Relaxed structures from a DFT study of Ru on Co's site at the prismatic ⟨a⟩ edge dislocation in Co (P63/mmc)

They can include metastable forms and reference structures, such as a clean host or a free molecule. Learned potentials proposed many of the starting structures, and made any amorphous part.

The defect in the dipole's cell (Co647Ru, net moment 1071.4 μB), relaxed in RPBE with the first 416 atoms held:
648
Lattice="34.2018 0 0 1.196 26.1624 0 0 0 8.156" pbc="T T T"
Co 23.13 1.136 0.001
Co 25.724 1.114 0.001
Co 20.522 1.218 0.001
Co 28.325 1.156 0.001
Co 30.947 1.248 0.001
Co 17.907 1.325 0.001
Co 15.282 1.448 0.001
Co 33.582 1.363 0.001
Co 2.027 1.491 0.001
Co 4.681 1.609 0.001
Co 12.645 1.569 0.001
Co 7.336 1.68 0.001
Co 10.004 1.654 0.001
Co 21.863 3.33 0.001
Co 24.433 3.286 0.001
Co 27.003 3.29 0.001
Co 29.584 3.343 0.001
Co 19.279 3.416 0.001
Co 32.184 3.433 0.001
Co 0.604 3.548 0.001
Co 16.681 3.523 0.001
Co 14.055 3.643 0.001
Co 3.256 3.677 0.001
Co 5.948 3.788 0.001
Co 8.689 3.794 0.001
Co 11.393 3.764 0.001
Co 20.625 5.539 0.001
Co 23.17 5.476 0.001
Co 25.712 5.454 0
Co 28.258 5.478 0
Co 30.814 5.542 0
Co 18.069 5.632 0.001
Co 33.387 5.639 0
Co 15.489 5.74 0.001
Co 1.791 5.756 0
Co 4.462 5.893 0
Co 12.86 5.859 0.001
Co 7.307 5.96 0.001
Co 10.089 5.976 0.001
Co 31.973 7.774 0
Co 16.964 7.889 0.001
Co 34.456 7.896 0.001
Co 14.511 8.026 0.001
Co 2.693 8.055 0.001
Co 12.108 8.194 0.001
Co 5.075 8.252 0.001
Co 7.418 8.374 0.002
Co 9.756 8.363 0.001
Co 1.332 10.203 0.001
Co 15.864 10.191 0.001
Co 13.442 10.341 0.001
Co 3.75 10.373 0.001
Co 6.172 10.517 0.001
Co 11.025 10.488 0.001
Co 8.597 10.565 0.001
Co 2.466 12.515 0.001
Co 14.72 12.501 0.001
Co 4.905 12.645 0.001
Co 12.286 12.629 0.001
Co 7.365 12.718 0.001
Co 9.833 12.71 0.001
Co 3.648 14.791 0.001
Co 13.531 14.785 0.001
Co 6.114 14.875 0.001
Co 8.594 14.902 0.001
Co 11.071 14.87 0.001
Co 2.369 16.935 0.001
Co 14.794 16.94 0.001
Co 4.845 17.024 0.001
Co 12.322 17.026 0.001
Co 7.337 17.072 0.001
Co 9.833 17.072 0.001
Co 1.031 19.062 0.001
Co 16.109 19.079 0.001
Co 3.535 19.158 0.001
Co 6.054 19.223 0.001
Co 8.577 19.248 0.001
Co 11.097 19.229 0.001
Co 13.61 19.169 0.001
Co 2.163 21.256 0.001
Co 4.732 21.344 0.001
Co 14.95 21.284 0.001
Co 7.291 21.399 0.001
Co 9.845 21.406 0.001
Co 12.396 21.365 0.001
Co 18.925 23.246 0.001
Co 32.335 23.191 0.001
Co 34.966 23.315 0.001
Co 3.377 23.429 0.001
Co 16.319 23.366 0.001
Co 5.975 23.517 0.001
Co 11.141 23.542 0.001
Co 13.726 23.47 0.001
Co 8.561 23.56 0.001
Co 30.901 25.236 0.001
Co 20.338 25.301 0.001
Co 17.711 25.425 0.001
Co 33.546 25.354 0.001
Co 1.986 25.481 0.001
Co 15.089 25.548 0.001
Co 4.62 25.599 0.001
Co 12.473 25.646 0.001
Co 7.243 25.683 0.001
Co 9.857 25.705 0.001
Co 21.805 0.52 2.04
Co 24.421 0.459 2.04
Co 27.035 0.479 2.04
Co 19.189 0.621 2.04
Co 29.657 0.562 2.04
Co 16.566 0.744 2.04
Co 32.291 0.679 2.04
Co 0.731 0.806 2.04
Co 3.376 0.924 2.04
Co 13.939 0.867 2.04
Co 6.025 1.021 2.04
Co 8.662 1.047 2.04
Co 11.309 0.97 2.04
Co 23.138 2.623 2.04
Co 25.718 2.604 2.04
Co 28.304 2.644 2.04
Co 20.552 2.698 2.04
Co 30.901 2.732 2.04
Co 17.96 2.802 2.04
Co 33.513 2.845 2.04
Co 15.352 2.922 2.04
Co 1.942 2.969 2.04
Co 12.724 3.042 2.04
Co 4.597 3.087 2.04
Co 10.064 3.137 2.04
Co 7.308 3.195 2.04
Co 21.884 4.802 2.04
Co 24.435 4.759 2.039
Co 26.988 4.764 2.04
Co 29.547 4.817 2.04
Co 19.329 4.884 2.04
Co 32.116 4.905 2.04
Co 0.498 5.011 2.04
Co 16.766 4.986 2.04
Co 3.113 5.12 2.04
Co 14.178 5.092 2.04
Co 5.794 5.2 2.04
Co 8.76 5.176 2.04
Co 11.54 5.184 2.04
Co 18.172 7.089 2.04
Co 33.251 7.098 2.04
Co 1.523 7.213 2.04
Co 15.695 7.195 2.04
Co 3.937 7.349 2.04
Co 13.263 7.314 2.04
Co 10.896 7.438 2.04
Co 6.281 7.463 2.041
Co 8.582 7.479 2.041
Co 17.037 9.339 2.04
Co 34.367 9.346 2.04
Co 2.593 9.495 2.04
Co 14.605 9.47 2.04
Co 12.192 9.616 2.04
Co 5.001 9.655 2.04
Co 9.791 9.741 2.04
Co 7.399 9.761 2.041
Co 1.31 11.644 2.04
Co 15.879 11.634 2.04
Co 3.734 11.798 2.04
Co 13.454 11.774 2.04
Co 6.161 11.919 2.04
Co 11.028 11.897 2.04
Co 8.596 11.958 2.04
Co 14.705 13.942 2.04
Co 2.472 13.952 2.04
Co 4.911 14.076 2.04
Co 7.362 14.142 2.04
Co 9.819 14.136 2.04
Co 12.267 14.062 2.04
Co 3.635 16.233 2.04
Co 13.528 16.227 2.04
Co 6.105 16.314 2.04
Co 8.584 16.34 2.04
Co 11.061 16.309 2.04
Co 2.308 18.386 2.04
Co 14.834 18.39 2.04
Co 4.811 18.475 2.04
Co 7.321 18.523 2.04
Co 9.83 18.522 2.04
Co 12.336 18.475 2.04
Co 16.21 20.536 2.04
Co 35.093 20.521 2.04
Co 3.465 20.619 2.04
Co 13.654 20.628 2.04
Co 6.022 20.685 2.04
Co 8.568 20.71 2.04
Co 11.11 20.689 2.04
Co 17.597 22.646 2.04
Co 33.674 22.612 2.04
Co 2.094 22.727 2.04
Co 4.695 22.818 2.04
Co 12.416 22.836 2.04
Co 14.999 22.752 2.04
Co 7.276 22.873 2.04
Co 9.846 22.879 2.04
Co 18.995 24.721 2.04
Co 32.25 24.669 2.04
Co 16.37 24.843 2.04
Co 34.897 24.797 2.04
Co 3.33 24.912 2.04
Co 5.953 25.005 2.04
Co 8.555 25.049 2.04
Co 11.148 25.03 2.04
Co 13.756 24.95 2.04
Co 23.13 1.136 4.079
Co 25.724 1.114 4.079
Co 20.522 1.218 4.079
Co 28.325 1.156 4.079
Co 30.947 1.248 4.079
Co 17.907 1.325 4.079
Co 15.282 1.448 4.079
Co 33.582 1.363 4.079
Co 2.027 1.491 4.079
Co 4.681 1.609 4.079
Co 12.645 1.569 4.079
Co 7.336 1.68 4.079
Co 10.004 1.654 4.079
Co 21.863 3.33 4.079
Co 24.433 3.286 4.079
Co 27.003 3.29 4.079
Co 29.584 3.343 4.079
Co 19.279 3.416 4.079
Co 32.184 3.433 4.079
Co 0.604 3.548 4.078
Co 16.681 3.523 4.079
Co 14.055 3.643 4.079
Co 3.256 3.677 4.079
Co 5.948 3.788 4.079
Co 8.689 3.794 4.079
Co 11.393 3.764 4.079
Co 20.625 5.539 4.079
Co 23.17 5.476 4.079
Co 25.712 5.454 4.078
Co 28.258 5.478 4.078
Co 30.814 5.542 4.078
Co 18.069 5.632 4.079
Co 33.387 5.639 4.078
Co 15.489 5.74 4.079
Co 1.791 5.756 4.078
Co 4.462 5.893 4.078
Co 12.86 5.859 4.079
Co 7.307 5.96 4.079
Co 10.089 5.976 4.079
Co 31.973 7.774 4.078
Co 16.964 7.889 4.079
Co 34.456 7.897 4.079
Co 14.511 8.026 4.079
Co 2.693 8.055 4.079
Co 12.108 8.194 4.079
Co 5.075 8.252 4.079
Co 7.418 8.374 4.08
Co 9.756 8.363 4.079
Co 1.332 10.203 4.079
Co 15.864 10.191 4.079
Co 13.442 10.341 4.079
Co 3.75 10.373 4.079
Co 6.172 10.517 4.079
Co 11.025 10.488 4.079
Co 8.597 10.565 4.079
Co 2.466 12.515 4.079
Co 14.72 12.501 4.079
Co 4.905 12.645 4.079
Co 12.286 12.629 4.079
Co 7.365 12.718 4.079
Co 9.833 12.71 4.079
Co 3.648 14.791 4.079
Co 13.531 14.785 4.079
Co 6.114 14.875 4.079
Co 8.594 14.902 4.079
Co 11.071 14.87 4.079
Co 2.369 16.935 4.079
Co 14.794 16.94 4.079
Co 4.845 17.024 4.079
Co 12.322 17.026 4.079
Co 7.337 17.072 4.079
Co 9.833 17.072 4.079
Co 1.031 19.062 4.079
Co 16.109 19.079 4.079
Co 3.535 19.158 4.079
Co 6.054 19.223 4.079
Co 8.577 19.248 4.079
Co 11.097 19.229 4.079
Co 13.61 19.169 4.079
Co 2.163 21.256 4.079
Co 4.732 21.344 4.079
Co 14.95 21.284 4.079
Co 7.291 21.399 4.079
Co 9.845 21.406 4.079
Co 12.396 21.365 4.079
Co 18.925 23.246 4.079
Co 32.335 23.191 4.079
Co 34.966 23.315 4.079
Co 3.377 23.429 4.079
Co 16.319 23.366 4.079
Co 5.975 23.517 4.079
Co 11.141 23.542 4.079
Co 13.726 23.47 4.079
Co 8.561 23.56 4.079
Co 30.901 25.236 4.079
Co 20.338 25.301 4.079
Co 17.711 25.425 4.079
Co 33.546 25.354 4.079
Co 1.986 25.481 4.079
Co 15.089 25.548 4.079
Co 4.62 25.599 4.079
Co 12.473 25.646 4.079
Co 7.243 25.683 4.079
Co 9.857 25.705 4.079
Co 21.805 0.52 6.118
Co 24.421 0.459 6.118
Co 27.035 0.479 6.118
Co 19.189 0.621 6.118
Co 29.657 0.562 6.118
Co 16.566 0.744 6.118
Co 32.291 0.679 6.118
Co 0.731 0.806 6.118
Co 3.376 0.924 6.118
Co 13.939 0.867 6.118
Co 6.025 1.021 6.118
Co 8.662 1.047 6.118
Co 11.309 0.97 6.118
Co 23.138 2.623 6.118
Co 25.718 2.604 6.118
Co 28.304 2.644 6.118
Co 20.552 2.698 6.118
Co 30.901 2.732 6.118
Co 17.96 2.802 6.118
Co 33.513 2.845 6.118
Co 15.352 2.922 6.118
Co 1.942 2.969 6.118
Co 12.724 3.042 6.118
Co 4.597 3.087 6.118
Co 10.064 3.137 6.118
Co 7.308 3.195 6.118
Co 21.884 4.802 6.118
Co 24.435 4.759 6.117
Co 26.988 4.764 6.118
Co 29.547 4.817 6.118
Co 19.329 4.884 6.118
Co 32.116 4.905 6.118
Co 0.498 5.011 6.118
Co 16.766 4.986 6.118
Co 3.113 5.12 6.118
Co 14.178 5.092 6.118
Co 5.794 5.2 6.118
Co 8.76 5.176 6.118
Co 11.54 5.184 6.118
Co 18.172 7.089 6.118
Co 33.251 7.098 6.118
Co 1.523 7.213 6.118
Co 15.695 7.195 6.118
Co 3.937 7.349 6.118
Co 13.263 7.314 6.118
Co 10.896 7.438 6.118
Co 6.281 7.463 6.119
Co 8.582 7.479 6.119
Co 17.037 9.339 6.118
Co 34.367 9.346 6.118
Co 2.593 9.495 6.118
Co 14.605 9.47 6.118
Co 12.192 9.616 6.118
Co 5.001 9.655 6.118
Co 9.791 9.741 6.118
Co 7.399 9.761 6.119
Co 1.31 11.644 6.118
Co 15.879 11.634 6.118
Co 3.734 11.798 6.118
Co 13.454 11.774 6.118
Co 6.161 11.919 6.118
Co 11.028 11.897 6.118
Co 8.596 11.958 6.118
Co 14.705 13.942 6.118
Co 2.472 13.952 6.118
Co 4.911 14.076 6.118
Co 7.362 14.142 6.118
Co 9.819 14.136 6.118
Co 12.267 14.062 6.118
Co 3.635 16.233 6.118
Co 13.528 16.227 6.118
Co 6.105 16.314 6.118
Co 8.584 16.34 6.118
Co 11.061 16.309 6.118
Co 2.308 18.386 6.118
Co 14.834 18.39 6.118
Co 4.811 18.475 6.118
Co 7.321 18.523 6.118
Co 9.83 18.522 6.118
Co 12.336 18.475 6.118
Co 16.21 20.536 6.118
Co 35.093 20.521 6.118
Co 3.465 20.619 6.118
Co 13.654 20.628 6.118
Co 6.022 20.685 6.118
Co 8.568 20.71 6.118
Co 11.11 20.689 6.118
Co 17.597 22.646 6.118
Co 33.674 22.612 6.118
Co 2.094 22.727 6.118
Co 4.695 22.818 6.118
Co 12.416 22.836 6.118
Co 14.999 22.752 6.118
Co 7.276 22.873 6.118
Co 9.846 22.879 6.118
Co 18.995 24.721 6.118
Co 32.25 24.669 6.118
Co 16.37 24.843 6.118
Co 34.897 24.797 6.118
Co 3.33 24.912 6.118
Co 5.953 25.005 6.118
Co 8.555 25.049 6.118
Co 11.148 25.03 6.118
Co 13.756 24.95 6.118
Co 24.45 7.638 0
Co 26.961 7.636 0
Co 21.944 7.689 0
Co 29.471 7.684 0
Co 19.447 7.777 0.001
Co 25.698 9.815 -0.001
Co 28.179 9.841 0.001
Co 20.754 9.94 0.001
Co 23.22 9.851 0.001
Co 30.648 9.926 0
Co 33.101 10.049 0
Co 18.301 10.056 0.001
Co 24.463 12.016 0
Co 26.922 12.007 0
Co 22.016 12.105 0
Co 29.372 12.082 0
Co 19.579 12.227 0.001
Co 31.811 12.205 0.001
Co 17.148 12.363 0.001
Co 34.24 12.358 0
Co 28.121 14.243 0.006
Co 23.258 14.273 0.006
Co 20.829 14.397 0
Co 30.552 14.36 0
Co 18.403 14.535 0.001
Co 32.975 14.514 0.001
Co 1.203 14.665 0.001
Co 15.973 14.668 0.001
Co 19.672 16.701 0
Co 31.699 16.664 0
Co 17.243 16.83 0
Co 34.122 16.813 0
Co 25.71 18.689 0.015
Co 30.358 18.811 0
Co 21.015 18.857 0
Co 32.766 18.948 0
Co 18.584 18.975 0
Co 22.728 20.991 0.002
Co 28.483 20.972 0.002
Co 31.165 21.042 0.001
Co 20.095 21.078 0.001
Co 17.511 21.183 0.001
Co 33.781 21.15 0.001
Co 24.206 23.035 0.001
Co 26.962 22.965 0.002
Co 21.548 23.131 0.001
Co 29.681 23.077 0.001
Co 25.615 25.118 0.001
Co 28.251 25.14 0.001
Co 22.966 25.199 0.001
Co 23.182 6.934 2.04
Co 25.704 6.913 2.039
Co 28.227 6.937 2.039
Co 20.669 6.996 2.04
Co 30.747 7.001 2.039
Co 21.956 9.135 2.04
Co 24.446 9.086 2.04
Co 26.946 9.085 2.04
Co 29.441 9.131 2.039
Co 19.487 9.226 2.04
Co 31.915 9.223 2.04
Co 25.688 11.249 2.04
Co 23.204 11.283 2.04
Co 28.176 11.274 2.04
Co 20.749 11.38 2.04
Co 30.639 11.364 2.04
Co 18.308 11.5 2.04
Co 33.083 11.491 2.04
Co 24.433 13.417 2.04
Co 26.934 13.407 2.041
Co 21.988 13.535 2.04
Co 29.388 13.509 2.04
Co 31.825 13.641 2.04
Co 19.558 13.666 2.04
Co 17.133 13.805 2.04
Co 34.248 13.798 2.04
Ru 25.686 15.601 2.042
Co 23.21 15.693 2.04
Co 28.161 15.652 2.041
Co 20.819 15.83 2.04
Co 30.558 15.782 2.04
Co 18.408 15.979 2.04
Co 32.964 15.954 2.04
Co 1.187 16.108 2.04
Co 15.977 16.112 2.04
Co 24.512 17.846 2.041
Co 26.895 17.831 2.042
Co 29.231 17.905 2.04
Co 22.165 17.982 2.04
Co 19.764 18.145 2.04
Co 31.604 18.101 2.04
Co 17.315 18.28 2.04
Co 34.033 18.263 2.04
Co 24.171 20.216 2.04
Co 26.959 20.234 2.039
Co 21.411 20.314 2.04
Co 29.809 20.268 2.04
Co 18.786 20.43 2.04
Co 32.487 20.405 2.04
Co 22.874 22.415 2.04
Co 25.58 22.38 2.04
Co 28.331 22.384 2.04
Co 20.219 22.527 2.04
Co 31.021 22.483 2.04
Co 24.27 24.518 2.04
Co 26.94 24.486 2.04
Co 21.628 24.603 2.04
Co 29.598 24.555 2.04
Co 24.45 7.638 4.079
Co 26.961 7.636 4.079
Co 21.944 7.689 4.079
Co 29.471 7.684 4.079
Co 19.447 7.777 4.079
Co 25.698 9.815 4.08
Co 28.179 9.841 4.078
Co 20.754 9.94 4.079
Co 23.22 9.851 4.079
Co 30.648 9.926 4.079
Co 33.101 10.05 4.079
Co 18.301 10.056 4.079
Co 24.463 12.016 4.08
Co 26.922 12.008 4.08
Co 22.016 12.105 4.079
Co 29.372 12.082 4.079
Co 19.579 12.227 4.079
Co 31.811 12.205 4.078
Co 17.148 12.363 4.079
Co 34.24 12.358 4.079
Co 25.689 14.18 4.112
Co 28.121 14.243 4.074
Co 23.258 14.273 4.074
Co 20.829 14.397 4.079
Co 30.552 14.36 4.079
Co 18.403 14.535 4.079
Co 32.975 14.514 4.079
Co 1.203 14.665 4.079
Co 15.973 14.668 4.079
Co 24.48 16.444 4.103
Co 26.902 16.416 4.103
Co 29.295 16.506 4.081
Co 22.082 16.56 4.081
Co 19.672 16.701 4.079
Co 31.699 16.664 4.079
Co 17.243 16.83 4.08
Co 34.122 16.813 4.08
Co 23.387 18.743 4.083
Co 25.71 18.689 4.067
Co 28.017 18.709 4.083
Co 30.358 18.812 4.08
Co 21.016 18.857 4.08
Co 32.766 18.948 4.08
Co 18.584 18.975 4.08
Co 22.728 20.991 4.078
Co 25.492 20.99 4.081
Co 28.483 20.972 4.078
Co 31.165 21.042 4.079
Co 20.095 21.078 4.079
Co 17.511 21.183 4.079
Co 33.781 21.15 4.079
Co 24.206 23.035 4.079
Co 26.962 22.964 4.079
Co 21.548 23.131 4.08
Co 29.681 23.077 4.08
Co 25.615 25.118 4.079
Co 28.251 25.14 4.079
Co 22.966 25.2 4.079
Co 23.182 6.935 6.118
Co 25.704 6.914 6.117
Co 28.227 6.938 6.117
Co 20.67 6.997 6.118
Co 30.747 7.002 6.117
Co 21.958 9.138 6.118
Co 24.447 9.09 6.118
Co 26.945 9.088 6.118
Co 29.439 9.134 6.117
Co 19.488 9.227 6.118
Co 31.914 9.224 6.117
Co 23.209 11.292 6.118
Co 25.688 11.259 6.118
Co 28.171 11.282 6.118
Co 20.751 11.382 6.118
Co 30.636 11.367 6.118
Co 18.31 11.501 6.118
Co 33.082 11.492 6.118
Co 24.441 13.449 6.119
Co 26.927 13.437 6.119
Co 21.995 13.539 6.118
Co 29.38 13.513 6.118
Co 31.82 13.642 6.118
Co 19.563 13.668 6.118
Co 17.135 13.806 6.118
Co 34.246 13.799 6.118
Co 25.687 15.602 6.119
Co 28.12 15.64 6.118
Co 23.252 15.679 6.118
Co 20.837 15.83 6.118
Co 30.54 15.783 6.118
Co 18.416 15.978 6.118
Co 32.956 15.954 6.118
Co 1.185 16.108 6.118
Co 15.98 16.112 6.118
Co 24.537 17.822 6.119
Co 26.869 17.804 6.119
Co 29.215 17.902 6.118
Co 22.179 17.978 6.118
Co 19.772 18.144 6.118
Co 31.595 18.101 6.118
Co 17.317 18.279 6.118
Co 34.031 18.262 6.118
Co 24.17 20.201 6.118
Co 26.963 20.216 6.117
Co 21.414 20.311 6.118
Co 29.808 20.264 6.118
Co 18.788 20.429 6.118
Co 32.485 20.404 6.118
Co 22.877 22.41 6.118
Co 25.581 22.375 6.118
Co 28.328 22.379 6.118
Co 20.22 22.526 6.118
Co 31.02 22.482 6.118
Co 24.27 24.516 6.118
Co 26.94 24.484 6.118
Co 21.629 24.602 6.118
Co 29.597 24.554 6.118
Co 25.689 14.18 8.126
Co 24.48 16.443 8.135
Co 26.901 16.416 8.134
Co 29.295 16.506 8.154
Co 22.082 16.56 8.155
Co 23.387 18.743 8.155
Co 28.016 18.709 8.153
Co 25.494 20.989 8.154
